Relaxed structures: Mo6SnSi

In Mo6SnSi, every Si atom was replaced by Ga, Ge or Pb. Each began in the structure of Mo6SnSi, and the atoms and the lattice relaxed within its symmetry.

Mo6SnSi (P4/mmm), relaxed in r2SCAN (our DFT code):
{"group": "P4/mmm", "cell": {"a": 4.351, "c": 6.625}, "sites": [["Mo", "1a", 0, 0, 0], ["Mo", "1b", 0, 0, 0.5], ["Mo", "4i", 0, 0.5, 0.2687], ["Si", "1d", 0.5, 0.5, 0.5], ["Sn", "1c", 0.5, 0.5, 0]]}

Mo6SnSi (P4/mmm), relaxed in rMS-RPBEl (VASP):
{"group": "P4/mmm", "cell": {"a": 4.357, "c": 6.605}, "sites": [["Mo", "1a", 0, 0, 0], ["Mo", "1b", 0, 0, 0.5], ["Mo", "4i", 0, 0.5, 0.2682], ["Si", "1d", 0.5, 0.5, 0.5], ["Sn", "1c", 0.5, 0.5, 0]]}

Mo6SnSi (P4/mmm), relaxed in r2SCAN+rVV10+SOC (our DFT code):
{"group": "P4/mmm", "cell": {"a": 4.343, "c": 6.602}, "sites": [["Mo", "1a", 0, 0, 0], ["Mo", "1b", 0, 0, 0.5], ["Mo", "4i", 0, 0.5, 0.2683], ["Si", "1d", 0.5, 0.5, 0.5], ["Sn", "1c", 0.5, 0.5, 0]]}

Mo6SnSi (P4/mmm), relaxed in HSE06 (our DFT code):
{"group": "P4/mmm", "cell": {"a": 4.339, "c": 6.573}, "sites": [["Mo", "1a", 0, 0, 0], ["Mo", "1b", 0, 0, 0.5], ["Mo", "4i", 0, 0.5, 0.2698], ["Si", "1d", 0.5, 0.5, 0.5], ["Sn", "1c", 0.5, 0.5, 0]]}

Mo6SnGa (P4/mmm), relaxed in PBEsol (our DFT code):
{"group": "P4/mmm", "cell": {"a": 4.322, "c": 6.705}, "sites": [["Ga", "1d", 0.5, 0.5, 0.5], ["Mo", "1a", 0, 0, 0], ["Mo", "1b", 0, 0, 0.5], ["Mo", "4i", 0, 0.5, 0.2603], ["Sn", "1c", 0.5, 0.5, 0]]}

Mo6SnGa (P4/mmm), relaxed in rMS-RPBEl (VASP):
{"group": "P4/mmm", "cell": {"a": 4.357, "c": 6.713}, "sites": [["Ga", "1d", 0.5, 0.5, 0.5], ["Mo", "1a", 0, 0, 0], ["Mo", "1b", 0, 0, 0.5], ["Mo", "4i", 0, 0.5, 0.2593], ["Sn", "1c", 0.5, 0.5, 0]]}

Mo6SnGa (P4/mmm), relaxed in r2SCAN+rVV10+SOC (our DFT code):
{"group": "P4/mmm", "cell": {"a": 4.335, "c": 6.739}, "sites": [["Ga", "1d", 0.5, 0.5, 0.5], ["Mo", "1a", 0, 0, 0], ["Mo", "1b", 0, 0, 0.5], ["Mo", "4i", 0, 0.5, 0.2597], ["Sn", "1c", 0.5, 0.5, 0]]}

Mo6SnGa (P4/mmm), relaxed in HSE06 (our DFT code):
{"group": "P4/mmm", "cell": {"a": 4.341, "c": 6.689}, "sites": [["Ga", "1d", 0.5, 0.5, 0.5], ["Mo", "1a", 0, 0, 0], ["Mo", "1b", 0, 0, 0.5], ["Mo", "4i", 0, 0.5, 0.2589], ["Sn", "1c", 0.5, 0.5, 0]]}

Mo6SnGe (P4/mmm), relaxed in PBEsol (our DFT code):
{"group": "P4/mmm", "cell": {"a": 4.348, "c": 6.621}, "sites": [["Ge", "1d", 0.5, 0.5, 0.5], ["Mo", "1a", 0, 0, 0], ["Mo", "1b", 0, 0, 0.5], ["Mo", "4i", 0, 0.5, 0.2642], ["Sn", "1c", 0.5, 0.5, 0]]}

Mo6SnGe (P4/mmm), relaxed in rMS-RPBEl (VASP):
{"group": "P4/mmm", "cell": {"a": 4.373, "c": 6.662}, "sites": [["Ge", "1d", 0.5, 0.5, 0.5], ["Mo", "1a", 0, 0, 0], ["Mo", "1b", 0, 0, 0.5], ["Mo", "4i", 0, 0.5, 0.2636], ["Sn", "1c", 0.5, 0.5, 0]]}

Mo6SnGe (P4/mmm), relaxed in r2SCAN+rVV10+SOC (our DFT code):
{"group": "P4/mmm", "cell": {"a": 4.356, "c": 6.667}, "sites": [["Ge", "1d", 0.5, 0.5, 0.5], ["Mo", "1a", 0, 0, 0], ["Mo", "1b", 0, 0, 0.5], ["Mo", "4i", 0, 0.5, 0.2633], ["Sn", "1c", 0.5, 0.5, 0]]}

Mo6SnGe (P4/mmm), relaxed in HSE06 (our DFT code):
{"group": "P4/mmm", "cell": {"a": 4.355, "c": 6.63}, "sites": [["Ge", "1d", 0.5, 0.5, 0.5], ["Mo", "1a", 0, 0, 0], ["Mo", "1b", 0, 0, 0.5], ["Mo", "4i", 0, 0.5, 0.2641], ["Sn", "1c", 0.5, 0.5, 0]]}

Mo6SnPb (P4/mmm), unstable to distortion according to a learned potential, relaxed in PBEsol (our DFT code):
{"group": "P4/mmm", "cell": {"a": 4.445, "c": 6.734}, "sites": [["Mo", "1a", 0, 0, 0], ["Mo", "1b", 0, 0, 0.5], ["Mo", "4i", 0, 0.5, 0.2443], ["Pb", "1d", 0.5, 0.5, 0.5], ["Sn", "1c", 0.5, 0.5, 0]]}

Mo6SnPb (P4/mmm), unstable to distortion according to a learned potential, relaxed in rMS-RPBEl (VASP):
{"group": "P4/mmm", "cell": {"a": 4.468, "c": 6.781}, "sites": [["Mo", "1a", 0, 0, 0], ["Mo", "1b", 0, 0, 0.5], ["Mo", "4i", 0, 0.5, 0.2445], ["Pb", "1d", 0.5, 0.5, 0.5], ["Sn", "1c", 0.5, 0.5, 0]]}

Mo6SnPb (P4/mmm), unstable to distortion according to a learned potential, relaxed in r2SCAN+rVV10+SOC (our DFT code):
{"group": "P4/mmm", "cell": {"a": 4.45, "c": 6.783}, "sites": [["Mo", "1a", 0, 0, 0], ["Mo", "1b", 0, 0, 0.5], ["Mo", "4i", 0, 0.5, 0.245], ["Pb", "1d", 0.5, 0.5, 0.5], ["Sn", "1c", 0.5, 0.5, 0]]}

Mo6SnPb (P4/mmm), unstable to distortion according to a learned potential, relaxed in HSE06 (our DFT code):
{"group": "P4/mmm", "cell": {"a": 4.459, "c": 6.718}, "sites": [["Mo", "1a", 0, 0, 0], ["Mo", "1b", 0, 0, 0.5], ["Mo", "4i", 0, 0.5, 0.2454], ["Pb", "1d", 0.5, 0.5, 0.5], ["Sn", "1c", 0.5, 0.5, 0]]}
